Relaxed structures from a DFT study of interstitial H in amorphous InGaZnO4 of low density (5.24 g/cm³)

They can include metastable forms and reference structures, such as a clean host or a free molecule. Learned potentials proposed many of the starting structures, and made any amorphous part.

A periodic cell (Ga24HIn24O96Zn24, charge -1), relaxed in r2SCAN:
169
Lattice="13.4749 0 0 0 13.4749 0 0 0 13.4749" pbc="T T T"
In 7.115 5.378 0.133
Zn 12.088 5.893 0.244
O 9.389 12.291 0.213
O 0.853 8.663 0.399
O 10.945 1.354 0.475
O 2.882 5.441 0.488
O 5.697 7.168 0.474
O 10.507 6.842 0.594
O 11.791 3.992 0.651
O 13.429 0.154 0.795
Zn 10.506 8.729 0.873
O 2.914 0.194 1.139
In 1.366 6.838 1.159
In 9.758 2.911 1.394
O 8.773 9.462 1.375
Zn 0.211 10.146 1.37
Ga 1.286 12.994 1.847
O 1.259 3.829 1.907
Zn 8.848 12.947 1.945
Zn 11.938 0.692 2.011
O 7.873 5.491 2.009
O 11.946 9.491 2.043
Zn 9.715 5.934 2.14
O 13.009 6.355 2.163
Zn 4.913 7.074 2.186
O 1.396 11.256 2.329
O 5.074 5.111 2.418
O 7.225 11.77 2.373
O 8.967 1.27 2.458
O 2.9 7.358 2.465
In 12.768 4.061 2.571
In 3.171 4.364 2.605
Ga 3.407 0.838 2.849
O 10.417 4.178 2.925
Ga 8.352 10.348 2.878
O 12.548 12.758 3.32
O 12.148 2.027 3.393
O 3.674 2.532 3.427
In 11.929 7.802 3.396
O 9.652 11.629 3.426
O 1.785 0.219 3.504
O 4.926 0.165 3.644
In 6.731 4.824 3.596
In 11.689 10.956 3.628
O 10.068 6.993 3.694
Ga 6.191 12.343 3.753
O 6.737 2.856 4.004
Zn 8.19 1.658 4.15
O 5.04 7.507 4.128
Ga 3.188 7.201 4.258
O 8.001 9.391 4.426
O 2.81 5.384 4.516
O 5.474 10.816 4.502
In 1.359 11.826 4.462
Zn 5.169 2.004 4.567
O 13.041 4.315 4.63
O 0.131 10.162 4.571
O 11.053 9.374 4.682
In 10.953 3.314 4.823
In 12.482 0.534 5.044
O 7.433 13.239 4.967
O 7.712 5.807 5.132
O 12.985 7.351 5.182
Ga 9.461 6.373 5.337
In 6.15 8.814 5.264
Zn 9.205 12.282 5.285
O 2.316 8.23 5.444
O 9.318 2.309 5.525
Ga 9.495 9.361 5.586
Ga 0.559 8.786 5.657
O 10.758 5.19 5.829
Ga 12.529 5.694 5.774
O 2.854 11.787 5.931
O 10.765 13.158 5.919
Ga 4.515 11.138 6.034
Ga 3.159 4.639 6.143
O 0.46 12.929 6.06
O 12.147 2.164 6.305
Zn 0.298 3.201 6.286
O 5.017 4.515 6.302
O 5.409 1.514 6.491
O 2.259 3.044 6.529
O 9.642 7.814 6.493
Ga 6.678 0.177 6.658
O 4.631 9.441 6.722
O 9.245 10.826 6.66
In 6.802 5.682 7.04
O 6.836 7.848 7.036
In 10.045 1.232 7.125
O 5.728 12.119 7.055
O 13.269 4.908 7.208
Zn 2.886 8.578 7.274
O 0.954 9.178 7.425
Ga 5.541 3.078 7.45
In 1.912 12.779 7.548
O 2.583 5.68 7.602
O 7.237 3.603 7.675
O 8.099 0.424 7.762
O 8.735 5.767 7.974
Zn 8.716 7.667 8.165
Ga 2.649 2.603 8.342
Zn 10.101 11.098 8.305
Zn 5.558 8.43 8.384
O 10.128 2.883 8.529
Ga 0.953 5.207 8.527
Ga 8.748 4.087 8.654
O 2.284 0.887 8.807
O 4.295 3.392 8.792
Ga 5.391 11.686 8.834
O 3.57 11.763 8.825
O 3.673 8.002 8.914
O 5.922 6.12 8.997
O 10.354 0.182 9.087
In 0.158 9.972 9.067
O 1.325 3.54 9.209
In 3.91 5.876 9.197
O 0.778 11.977 9.227
O 6.082 10.051 9.347
O 11.714 10.885 9.335
Zn 12.361 12.857 9.509
Ga 8.335 13.226 9.511
O 12.741 1.27 9.624
O 0.543 6.47 9.716
O 6.419 12.891 9.735
Ga 11.031 1.861 9.77
O 8.754 8.577 9.801
O 8.834 11.448 9.754
Ga 7.712 10.064 10.198
Zn 0.842 2.031 10.412
O 8.212 4.277 10.392
Zn 6.918 5.743 10.616
In 2.578 12.313 10.557
H 3.001 2.287 10.72
Zn 3.612 8.898 10.677
O 13.308 9.143 10.915
O 3.019 5.281 11.022
Zn 5.723 0.399 11.161
O 8.392 0.588 11.199
Ga 1.323 6.312 11.297
O 5.057 7.845 11.324
O 2.491 10.342 11.278
In 4.345 3.308 11.401
O 6.078 2.182 11.51
O 10.515 2.242 11.484
In 11.773 10.463 11.528
In 8.114 2.662 11.622
O 11.844 12.662 11.633
Zn 9.165 8.017 11.655
O 4.047 13.267 11.794
O 1.438 0.088 11.866
O 2.312 7.748 11.886
O 7.468 9.842 12.02
O 0.31 2.728 12.13
O 5.62 4.923 12.085
O 7.821 6.751 12.088
Ga 1.211 9.35 12.206
In 10.108 0.215 12.376
O 10.308 9.386 12.434
Zn 6.472 8.3 12.539
In 4.137 6.453 12.587
Ga 13.425 12.801 12.65
Zn 12.005 2.665 12.742
O 0.397 5.755 12.83
Ga 2.957 0.814 12.868
O 0.004 10.959 12.906
O 3.251 2.603 13.169
In 1.529 3.849 13.312
Zn 8.674 10.613 13.263
O 8.338 3.556 13.468

A periodic cell (Ga24HIn24O96Zn24, charge -1), relaxed in HSE06:
169
Lattice="13.4749 0 0 0 13.4749 0 0 0 13.4749" pbc="T T T"
O 8.535 3.706 0.026
In 7.222 5.459 0.165
O 9.364 12.287 0.205
Zn 12.107 5.863 0.254
O 0.807 8.625 0.378
O 10.996 1.324 0.461
O 2.899 5.407 0.483
O 5.71 7.173 0.469
O 10.534 6.824 0.623
O 11.855 3.954 0.658
O 13.442 0.081 0.824
Zn 10.513 8.714 0.865
In 1.382 6.822 1.118
O 2.903 0.128 1.153
In 9.844 2.877 1.408
O 8.785 9.451 1.383
Zn 0.226 10.106 1.376
O 1.275 3.797 1.863
Ga 1.291 12.925 1.882
Zn 8.822 12.918 1.946
Zn 11.975 0.68 2.032
O 7.824 5.585 2.075
Zn 9.7 5.906 2.143
O 11.956 9.474 2.065
O 13.044 6.337 2.153
Zn 4.905 7.101 2.174
O 9.011 1.246 2.433
O 2.886 7.414 2.413
O 1.363 11.206 2.406
O 7.216 11.727 2.391
O 5.027 5.15 2.486
In 12.809 4.049 2.567
In 3.151 4.366 2.612
Ga 3.399 0.805 2.835
O 10.437 4.172 2.911
Ga 8.355 10.317 2.892
O 3.678 2.513 3.344
O 12.165 2.038 3.393
In 11.93 7.771 3.366
O 9.651 11.602 3.428
O 12.523 12.751 3.376
O 1.798 0.182 3.515
O 4.945 0.15 3.573
In 6.681 4.866 3.643
In 11.689 10.934 3.644
O 10.081 6.977 3.683
Ga 6.182 12.318 3.759
O 6.766 2.882 3.911
Zn 8.201 1.674 4.099
O 4.997 7.581 4.113
Ga 3.151 7.246 4.205
Zn 5.212 1.99 4.429
O 7.971 9.379 4.441
O 2.75 5.435 4.467
In 1.338 11.854 4.541
O 12.992 4.365 4.612
O 5.448 10.841 4.572
O 11.02 9.345 4.65
O 0.081 10.233 4.695
In 10.941 3.333 4.807
O 7.425 13.229 4.953
In 12.447 0.542 5.074
O 7.694 5.829 5.165
O 12.956 7.364 5.167
Ga 9.442 6.382 5.301
In 6.107 8.836 5.282
Zn 9.204 12.269 5.278
O 2.278 8.246 5.418
O 9.317 2.314 5.485
Ga 9.484 9.343 5.582
Ga 0.527 8.789 5.672
O 10.714 5.194 5.835
Ga 12.473 5.725 5.779
O 10.733 13.187 5.935
O 2.836 11.844 6
O 5.032 4.602 6.102
Ga 3.155 4.708 6.095
Ga 4.482 11.157 6.104
O 0.465 13.014 6.101
Zn 0.254 3.259 6.214
O 12.116 2.199 6.279
O 5.409 1.531 6.37
O 2.194 3.126 6.422
O 9.608 7.792 6.49
Ga 6.658 0.196 6.623
O 9.267 10.812 6.643
O 4.572 9.443 6.736
In 9.989 1.256 7.106
In 6.792 5.733 7.072
O 6.791 7.882 7.064
O 5.702 12.164 7.1
Ga 5.519 3.138 7.234
O 13.229 4.945 7.203
Zn 2.842 8.447 7.279
O 2.564 5.761 7.543
O 0.907 9.085 7.457
O 7.207 3.633 7.552
In 1.899 12.858 7.605
O 8.05 0.46 7.755
Ga 2.602 2.678 8.209
O 8.649 5.771 8.171
Zn 8.706 7.674 8.169
Zn 10.075 11.114 8.311
Zn 5.492 8.504 8.382
O 10.043 2.873 8.536
O 4.209 3.529 8.453
Ga 0.94 5.291 8.48
Ga 8.629 4.031 8.676
O 2.166 1.032 8.804
O 3.671 7.928 8.918
Ga 5.386 11.802 8.896
O 3.568 11.91 8.857
O 10.311 0.174 9.048
O 5.888 6.043 9.01
In 0.132 9.986 9.037
O 1.385 3.646 9.197
In 3.894 5.741 9.181
O 0.782 11.972 9.232
O 11.704 10.892 9.335
O 6.026 10.128 9.37
Zn 12.352 12.857 9.504
Ga 8.32 13.258 9.501
O 12.651 1.281 9.567
O 0.522 6.486 9.726
O 8.774 11.471 9.71
Ga 10.938 1.839 9.763
O 8.743 8.64 9.773
O 6.408 12.989 9.818
Ga 7.671 10.094 10.187
Zn 0.703 2.155 10.252
H 4.137 2.309 10.384
O 7.965 4.05 10.38
Zn 6.925 5.718 10.608
In 2.587 12.232 10.621
Zn 3.587 8.801 10.679
O 13.312 9.164 10.885
O 3.019 5.307 11.035
O 8.487 0.586 11.187
Ga 1.357 6.289 11.277
O 5.064 7.799 11.335
O 2.507 10.287 11.295
Zn 5.841 0.329 11.417
O 10.531 2.248 11.495
In 11.785 10.444 11.521
Zn 9.156 8.058 11.599
O 11.859 12.639 11.636
In 8.209 2.618 11.787
In 4.725 3.149 11.753
O 4.066 13.209 11.82
O 2.301 7.733 11.916
O 1.453 13.461 11.905
O 7.85 6.749 12.048
O 7.468 9.84 12.01
O 0.341 2.713 12.057
O 5.705 4.902 12.218
Ga 1.197 9.314 12.197
O 6.309 1.916 12.295
In 10.144 0.178 12.393
O 10.317 9.389 12.426
Zn 6.456 8.307 12.532
In 4.159 6.406 12.584
Zn 12.045 2.655 12.721
Ga 13.426 12.752 12.674
O 0.42 5.725 12.811
Ga 2.942 0.71 12.884
O 13.463 10.919 12.915
O 3.179 2.516 13.056
In 1.539 3.841 13.263
Zn 8.669 10.594 13.275

A periodic cell (Ga24HIn24O96Zn24, charge -1), relaxed in r2SCAN:
169
Lattice="13.4749 0 0 0 13.4749 0 0 0 13.4749" pbc="T T T"
O 8.361 3.694 0.12
In 7.173 5.566 0.216
O 9.42 12.266 0.179
O 10.835 1.418 0.425
Zn 12.131 5.883 0.414
O 5.622 7.356 0.54
O 0.919 8.775 0.462
O 2.907 5.509 0.609
O 10.547 6.808 0.729
O 13.247 0.233 0.754
O 11.728 3.999 0.93
Zn 10.509 8.691 0.886
O 2.757 0.364 1.01
In 1.401 6.954 1.247
O 8.758 9.389 1.338
Zn 0.144 10.209 1.387
In 9.694 2.892 1.51
O 1.413 3.701 1.84
Ga 1.142 13.161 1.793
Zn 11.661 0.688 2.046
Zn 8.903 12.799 1.954
O 7.807 5.966 2.08
O 11.937 9.441 2.076
O 1.346 11.402 2.212
Zn 9.712 5.948 2.253
O 13.111 6.336 2.281
Zn 5.03 7.091 2.309
O 7.258 11.652 2.3
O 5.187 5.125 2.53
O 9.366 1.036 2.585
In 13.014 3.964 2.62
In 3.259 4.426 2.624
O 2.941 7.347 2.576
Ga 3.382 0.848 2.731
Ga 8.351 10.222 2.866
O 9.836 4.136 3.135
O 4.96 0.09 3.344
O 3.797 2.522 3.262
O 12.463 12.769 3.267
O 1.768 0.287 3.448
O 12.114 2.083 3.372
O 9.666 11.482 3.416
O 7.01 2.742 3.513
In 6.983 4.769 3.541
In 11.993 7.77 3.482
In 11.716 10.914 3.641
Ga 6.191 12.262 3.634
O 10.166 6.926 3.847
Zn 8.351 1.534 4.139
Zn 5.431 1.935 4.102
O 5.051 7.49 4.24
In 1.379 11.81 4.319
Ga 3.215 7.155 4.36
O 8.036 9.286 4.425
O 0.235 10.055 4.413
O 5.502 10.784 4.488
O 2.807 5.333 4.595
O 13.005 4.324 4.657
In 10.892 3.34 4.811
O 11.15 9.367 4.79
O 7.485 13.107 4.841
In 12.432 0.505 5.008
O 7.752 5.692 5.232
O 12.998 7.329 5.317
In 6.182 8.806 5.314
Zn 9.234 12.166 5.26
Ga 9.49 6.29 5.466
O 9.269 2.318 5.584
O 2.316 8.133 5.572
Ga 9.534 9.277 5.588
Ga 0.589 8.79 5.667
O 2.845 11.721 5.802
Ga 12.562 5.665 5.904
O 0.403 12.804 5.93
O 10.725 13.143 5.891
O 5.661 1.462 6.014
O 10.803 5.126 5.985
Ga 4.517 11.119 6.002
Zn 0.253 3.15 6.218
Ga 3.155 4.567 6.221
O 12.109 2.124 6.273
O 5.016 4.452 6.298
Ga 6.743 0.065 6.515
O 2.192 2.952 6.461
O 9.671 7.772 6.563
O 4.648 9.452 6.742
O 9.202 10.744 6.652
O 5.659 12.157 7.04
In 10.038 1.213 7.133
Ga 5.665 2.898 7.095
In 6.734 5.678 7.104
O 6.84 7.845 7.07
O 13.414 4.817 7.254
Zn 2.894 8.69 7.335
O 0.97 9.404 7.386
In 1.781 12.484 7.454
O 8.069 0.388 7.708
O 7.152 3.608 7.761
O 2.712 5.447 7.816
O 8.673 5.761 8.044
Ga 2.486 2.278 8.173
Zn 8.656 7.669 8.191
Zn 9.986 10.942 8.339
O 4.364 2.464 8.377
Zn 5.541 8.402 8.448
O 10.067 2.897 8.531
O 2.162 0.604 8.711
Ga 8.686 4.079 8.714
Ga 1.048 5.027 8.658
O 3.484 11.608 8.751
Ga 5.309 11.717 8.825
O 3.605 8.043 8.97
O 10.314 0.21 9.086
O 5.908 6.267 9.051
In 0.042 9.902 9.084
H 4.517 3.033 9.187
O 0.619 11.92 9.191
O 1.51 3.335 9.319
O 6.021 10.084 9.342
O 11.605 10.812 9.355
In 3.907 5.977 9.481
Zn 12.257 12.864 9.475
Ga 8.27 13.255 9.482
O 12.652 1.306 9.605
O 8.764 11.491 9.747
O 6.337 12.934 9.731
Ga 10.943 1.897 9.796
O 0.458 6.318 9.75
O 8.752 8.689 9.763
Ga 7.637 10.122 10.199
O 8.107 4.262 10.444
In 2.456 12.414 10.403
Zn 0.603 2.102 10.551
Zn 6.905 5.806 10.672
Zn 3.557 9.028 10.7
O 13.268 9.139 10.964
Zn 5.731 0.475 11.185
O 8.373 0.64 11.151
O 2.833 5.419 11.249
In 4.649 3.491 11.349
O 4.978 7.909 11.344
O 2.437 10.492 11.292
Ga 1.213 6.471 11.356
O 10.457 2.332 11.504
In 11.724 10.488 11.536
Zn 9.14 8.109 11.603
O 11.782 12.689 11.583
O 3.94 13.385 11.587
O 1.295 0.216 11.759
In 8.133 2.713 11.77
O 2.24 7.904 11.877
O 6.133 2.114 11.951
O 7.421 9.909 12.016
O 7.819 6.871 12.093
O 0.165 2.957 12.184
Ga 1.188 9.481 12.242
In 10.055 0.233 12.341
O 5.691 5.108 12.268
O 10.301 9.382 12.46
O 3.127 2.67 12.63
Zn 6.41 8.387 12.557
Ga 13.344 12.865 12.619
Ga 2.874 0.871 12.717
In 4.098 6.565 12.696
Zn 11.909 2.76 12.873
O 0.383 5.886 12.949
O 13.416 11.021 12.901
In 1.607 4.008 13.209
Zn 8.663 10.594 13.273

A periodic cell (Ga24HIn24O96Zn24, charge -1), relaxed in HSE06:
169
Lattice="13.4749 0 0 0 13.4749 0 0 0 13.4749" pbc="T T T"
O 8.492 3.709 0.094
In 7.237 5.517 0.207
O 9.372 12.264 0.174
Zn 12.087 5.872 0.323
O 0.854 8.696 0.415
O 10.945 1.33 0.466
O 5.618 7.314 0.507
O 2.864 5.483 0.581
O 10.511 6.804 0.693
O 13.419 0.131 0.762
O 11.79 3.973 0.758
Zn 10.498 8.691 0.87
O 2.897 0.216 0.997
In 1.345 6.894 1.213
O 8.765 9.406 1.365
Zn 0.165 10.137 1.387
In 9.807 2.875 1.465
Ga 1.317 12.986 1.754
O 1.291 3.801 1.891
Zn 8.86 12.879 1.926
Zn 11.954 0.676 2.005
O 7.812 5.765 2.103
O 11.929 9.438 2.079
Zn 9.708 5.918 2.241
O 13.033 6.347 2.237
Zn 4.877 7.149 2.228
O 1.395 11.263 2.27
O 7.251 11.674 2.309
O 9.065 1.185 2.468
In 12.83 4.029 2.604
O 5.027 5.198 2.555
O 2.849 7.372 2.554
Ga 3.436 0.821 2.7
In 3.149 4.408 2.663
Ga 8.361 10.271 2.873
O 10.343 4.156 3.002
O 3.749 2.516 3.226
O 12.521 12.725 3.318
O 5.011 0.14 3.362
O 1.848 0.195 3.402
O 12.158 2.028 3.388
O 9.667 11.544 3.403
In 11.931 7.763 3.451
In 6.735 4.929 3.639
In 11.695 10.91 3.632
Ga 6.213 12.296 3.651
O 6.893 2.934 3.786
O 10.098 6.95 3.813
Zn 8.265 1.665 4.116
Zn 5.348 1.974 4.176
O 5.013 7.546 4.183
Ga 3.179 7.181 4.33
O 8.003 9.338 4.431
In 1.346 11.824 4.367
O 0.163 10.123 4.505
O 5.492 10.832 4.497
O 12.997 4.341 4.65
O 2.796 5.37 4.618
O 11.081 9.359 4.735
In 10.948 3.337 4.858
O 7.481 13.15 4.859
In 12.431 0.514 5.021
O 7.711 5.776 5.252
O 12.958 7.34 5.26
In 6.153 8.822 5.283
Zn 9.237 12.217 5.25
Ga 9.467 6.327 5.438
O 9.323 2.31 5.537
O 2.28 8.171 5.527
Ga 9.501 9.307 5.591
Ga 0.542 8.786 5.657
Ga 12.543 5.685 5.878
O 2.823 11.734 5.851
O 10.739 13.163 5.912
O 10.778 5.166 5.961
Ga 4.51 11.173 6.004
O 0.446 12.904 5.955
O 5.598 1.461 6.081
Zn 0.283 3.196 6.2
Ga 3.175 4.628 6.247
O 12.143 2.146 6.278
O 5.032 4.49 6.281
Ga 6.735 0.098 6.524
O 2.224 3.013 6.464
O 9.619 7.793 6.554
O 9.225 10.783 6.637
O 4.619 9.482 6.688
In 10.025 1.225 7.124
Ga 5.674 2.941 7.1
In 6.746 5.69 7.145
O 6.777 7.86 7.084
O 5.675 12.171 7.052
O 13.43 4.878 7.22
Zn 2.849 8.715 7.295
O 0.904 9.286 7.405
In 1.811 12.602 7.476
O 8.07 0.41 7.708
O 7.218 3.6 7.669
O 2.727 5.522 7.828
O 8.653 5.766 8.136
Ga 2.517 2.351 8.177
Zn 8.652 7.672 8.201
Zn 5.5 8.591 8.346
Zn 9.993 11.026 8.327
O 4.368 2.578 8.377
O 10.077 2.882 8.535
Ga 1.048 5.082 8.632
O 2.143 0.697 8.745
Ga 8.682 4.05 8.72
O 3.509 11.706 8.759
Ga 5.327 11.808 8.849
O 3.636 8.146 8.932
O 10.311 0.194 9.057
O 5.879 6.06 9.067
In 0.023 9.933 9.055
O 0.662 11.918 9.168
H 4.57 2.91 9.297
O 1.485 3.393 9.272
O 6.01 10.163 9.37
O 11.612 10.845 9.35
In 3.905 6.124 9.478
Zn 12.282 12.855 9.479
Ga 8.28 13.274 9.484
O 12.642 1.285 9.608
O 8.744 11.5 9.731
O 6.355 13.011 9.749
Ga 10.932 1.86 9.793
O 0.444 6.322 9.761
O 8.725 8.692 9.771
Ga 7.637 10.132 10.208
O 8.086 4.135 10.445
In 2.484 12.369 10.438
Zn 0.632 2.107 10.46
Zn 6.895 5.682 10.683
Zn 3.558 8.996 10.744
O 13.256 9.165 10.92
O 8.437 0.621 11.159
O 2.891 5.43 11.161
Zn 5.785 0.421 11.312
Ga 1.242 6.42 11.346
O 4.95 7.785 11.3
O 2.45 10.467 11.326
O 10.492 2.262 11.518
In 4.717 3.302 11.469
In 11.722 10.468 11.531
Zn 9.129 8.084 11.591
O 11.804 12.654 11.606
O 3.968 13.35 11.6
O 1.343 0.13 11.776
In 8.142 2.65 11.826
O 2.22 7.882 11.848
O 7.395 9.873 12.015
O 7.818 6.819 12.075
O 6.22 1.979 12.228
O 0.244 2.85 12.154
Ga 1.165 9.436 12.218
O 5.729 5.007 12.318
In 10.091 0.201 12.375
O 10.285 9.383 12.44
Zn 6.389 8.317 12.495
Ga 13.385 12.801 12.611
Ga 2.898 0.825 12.731
In 4.132 6.433 12.686
O 3.135 2.621 12.805
Zn 11.96 2.7 12.789
O 0.382 5.824 12.906
O 13.415 10.968 12.904
In 1.561 3.933 13.273
Zn 8.62 10.581 13.288

A periodic cell (Ga24HIn24O96Zn24, charge -1), relaxed in r2SCAN:
169
Lattice="13.4749 0 0 0 13.4749 0 0 0 13.4749" pbc="T T T"
O 8.449 3.599 0.018
In 5.3 2.861 0.149
In 7.315 5.528 0.203
O 9.331 12.254 0.166
Zn 12.068 5.871 0.324
O 10.914 1.3 0.446
O 0.873 8.702 0.443
O 5.653 7.228 0.498
O 2.894 5.463 0.575
O 13.418 0.166 0.74
O 11.749 3.96 0.724
O 10.465 6.774 0.71
Zn 10.464 8.667 0.9
O 2.92 0.252 0.96
In 1.339 6.871 1.208
O 8.717 9.378 1.386
Zn 0.124 10.127 1.41
In 9.805 2.88 1.456
Ga 1.333 12.998 1.705
O 1.277 3.833 1.889
Zn 8.864 12.904 1.923
Zn 11.94 0.651 1.978
O 7.88 5.609 2.119
O 11.886 9.424 2.091
O 12.997 6.34 2.241
Zn 4.867 7.061 2.207
O 1.425 11.258 2.19
Zn 9.751 5.915 2.322
O 7.255 11.706 2.307
O 9.026 1.211 2.479
O 5.034 5.114 2.522
In 12.804 4.032 2.604
O 2.853 7.202 2.605
Ga 3.439 0.854 2.704
In 3.101 4.425 2.749
Ga 8.344 10.282 2.89
O 10.407 4.147 3.013
O 12.563 12.697 3.256
O 1.836 0.197 3.367
O 12.157 2.001 3.359
O 3.675 2.524 3.372
O 9.661 11.556 3.377
O 4.966 0.158 3.468
In 11.918 7.769 3.503
Ga 6.201 12.321 3.647
In 6.731 4.869 3.66
In 11.681 10.92 3.656
O 6.796 2.873 3.905
O 10.083 6.943 3.898
Zn 8.225 1.66 4.144
O 5.052 7.472 4.17
In 1.363 11.784 4.292
Zn 5.226 1.987 4.421
Ga 3.216 7.145 4.391
O 0.196 10.047 4.402
O 5.516 10.787 4.415
O 8.044 9.37 4.482
O 13.056 4.276 4.678
O 2.838 5.341 4.727
O 11.11 9.385 4.818
In 10.98 3.313 4.886
O 7.456 13.184 4.879
In 12.486 0.507 4.962
Zn 9.196 12.224 5.218
O 7.689 5.785 5.257
O 12.994 7.303 5.281
In 6.202 8.757 5.276
O 9.319 2.313 5.549
O 2.32 8.193 5.534
Ga 9.462 6.314 5.559
Ga 0.564 8.772 5.632
Ga 9.527 9.379 5.69
O 2.837 11.685 5.783
O 10.755 13.14 5.776
Ga 12.61 5.632 5.896
Ga 4.529 11.131 5.91
O 0.437 12.819 5.915
O 10.825 5.153 5.988
O 5.522 1.437 6.291
O 12.183 2.097 6.291
Zn 0.343 3.114 6.292
Ga 3.177 4.582 6.355
O 5.01 4.357 6.479
Ga 6.718 0.083 6.57
O 2.288 2.948 6.608
O 9.608 7.838 6.609
O 4.646 9.452 6.64
O 9.217 10.886 6.69
O 5.693 12.086 6.999
In 10.056 1.148 7.077
O 6.741 7.79 7.137
In 6.709 5.591 7.151
O 0.007 4.817 7.254
Zn 2.852 8.776 7.305
O 0.909 9.322 7.371
In 1.819 12.548 7.427
Ga 5.602 2.849 7.458
O 8.099 0.349 7.74
O 7.239 3.507 7.773
O 2.728 5.544 7.891
O 8.721 5.731 7.918
Zn 8.601 7.641 8.222
Ga 2.663 2.312 8.343
Zn 5.5 8.666 8.316
Zn 9.994 11.429 8.353
O 10.097 2.781 8.52
Ga 8.783 4.056 8.636
Ga 1.074 5.033 8.699
O 3.436 11.582 8.696
O 2.199 0.612 8.753
O 4.446 2.471 8.841
Ga 5.241 11.785 8.787
O 10.531 0.038 8.893
O 3.658 8.221 8.938
In 13.423 9.873 9.026
O 5.886 5.862 9.12
O 0.644 11.864 9.134
O 1.535 3.356 9.358
O 5.966 10.2 9.409
O 11.554 10.79 9.364
Zn 12.391 12.825 9.429
In 3.926 6.205 9.504
Ga 7.949 13.289 9.536
O 12.748 1.265 9.589
O 6.088 13.207 9.563
Ga 11.018 1.75 9.722
O 0.407 6.291 9.781
O 8.627 8.638 9.8
O 8.618 11.585 9.781
Ga 7.613 10.124 10.221
Zn 5.027 1.211 10.287
O 8.37 4.346 10.403
In 2.445 12.37 10.389
Zn 0.668 2.082 10.525
Zn 6.953 5.67 10.693
Zn 3.566 9.009 10.782
O 13.26 9.154 10.931
O 8.438 0.689 11.081
O 2.879 5.425 11.131
H 5.856 3.32 11.216
Ga 1.245 6.437 11.347
O 4.944 7.703 11.272
O 3.896 0.105 11.376
O 6.168 2.409 11.365
O 2.489 10.505 11.386
O 10.566 2.198 11.451
In 11.696 10.451 11.521
In 8.348 2.729 11.62
Zn 9.11 8.102 11.62
O 11.787 12.647 11.579
O 1.298 0.118 11.764
O 2.207 7.911 11.823
O 7.369 9.838 12.035
O 7.817 6.817 12.079
O 0.272 2.803 12.215
Ga 1.166 9.456 12.234
In 10.062 0.164 12.338
O 5.805 4.847 12.347
Zn 6.358 8.288 12.491
O 10.259 9.376 12.474
In 4.203 6.255 12.643
Ga 13.347 12.79 12.611
Ga 2.853 0.862 12.672
O 3.2 2.641 12.801
Zn 11.983 2.641 12.806
O 0.377 5.829 12.915
O 13.385 10.956 12.922
In 1.61 3.94 13.25
Zn 8.579 10.566 13.314
